Relaxed point defects in ZrNb3N4 (P-6m2)

Each is one defect in a periodic cell, named by the atoms that it adds and removes. Nearby atoms may have rearranged, and its site needn't be the most stable one. Unless it was free, the lattice is the bulk crystal's, which may come from another functional.

One N vacancy (N35Nb27Zr9), relaxed in r2SCAN:
71
Lattice="0 -10.375 0 -8.985 5.1875 0 -2.995 -5.1875 -8.644" pbc="T T T"
Nb -7.489 -12.96 -8.642
Nb -10.504 -7.769 -8.641
Nb -7.479 -7.778 -8.643
Nb -4.501 -7.784 -8.642
Zr -8.985 -5.186 -8.641
Nb -5.988 -5.203 -8.643
N -3.015 -13.782 -7.204
N -7.512 -11.254 -7.204
N -2.997 -8.663 -7.203
N -8.99 -8.643 -7.203
N -5.99 -8.617 -7.203
N -10.537 -6.06 -7.203
N -7.447 -6.073 -7.203
N -4.53 -6.078 -7.204
N -8.981 -3.413 -7.203
N -5.976 -3.448 -7.203
N -10.444 -0.889 -7.204
Nb -10.504 -7.769 -5.766
Nb -7.479 -7.777 -5.762
Nb -4.501 -7.784 -5.765
Zr -8.984 -5.186 -5.763
Nb -5.988 -5.203 -5.763
Zr -2.996 -5.189 -5.765
Nb -10.468 -2.588 -5.764
Nb -7.489 -2.585 -5.765
Nb -8.984 -0.009 -5.764
Zr -6.003 -10.367 -5.744
Nb -2.983 -10.378 -5.743
Nb -4.484 -2.602 -5.743
N -1.533 -11.256 -4.32
N -5.996 -8.607 -4.322
N -2.988 -8.642 -4.32
N -7.45 -6.076 -4.319
N -4.532 -6.078 -4.324
N -5.989 -3.466 -4.32
N -8.982 -3.412 -4.322
N -2.999 -3.418 -4.322
N -10.443 -0.886 -4.323
N -7.524 -0.879 -4.322
N -4.457 -0.885 -4.307
N -8.988 1.731 -4.322
Nb -2.998 -10.392 -2.879
Nb -7.476 -7.773 -2.881
Nb -4.503 -7.775 -2.881
Nb -1.485 -7.77 -2.884
Zr -8.982 -5.189 -2.881
Nb -5.991 -5.201 -2.882
Zr -2.993 -5.19 -2.887
Nb -7.497 -2.588 -2.881
Nb -4.482 -2.584 -2.879
Nb -1.507 -2.588 -2.882
Nb -8.988 -0.014 -2.884
Zr -5.987 0 -2.876
N -1.462 -6.073 -1.456
N -2.995 -8.654 -1.443
N -7.449 -6.072 -1.443
N -4.529 -6.066 -1.441
N -5.993 -3.456 -1.441
N -8.989 -3.419 -1.443
N -3.001 -3.42 -1.44
N -7.524 -0.881 -1.441
N -4.454 -0.888 -1.439
N -1.536 -0.891 -1.44
N -8.978 1.732 -1.443
N -5.987 1.777 -1.439
Nb -1.489 -7.79 -0.02
Nb -5.989 -5.197 0
Zr -3.009 -5.18 -0.019
Nb -8.974 -0.003 -0.019
Zr -0.001 -0.001 0
Nb -7.473 2.6 0
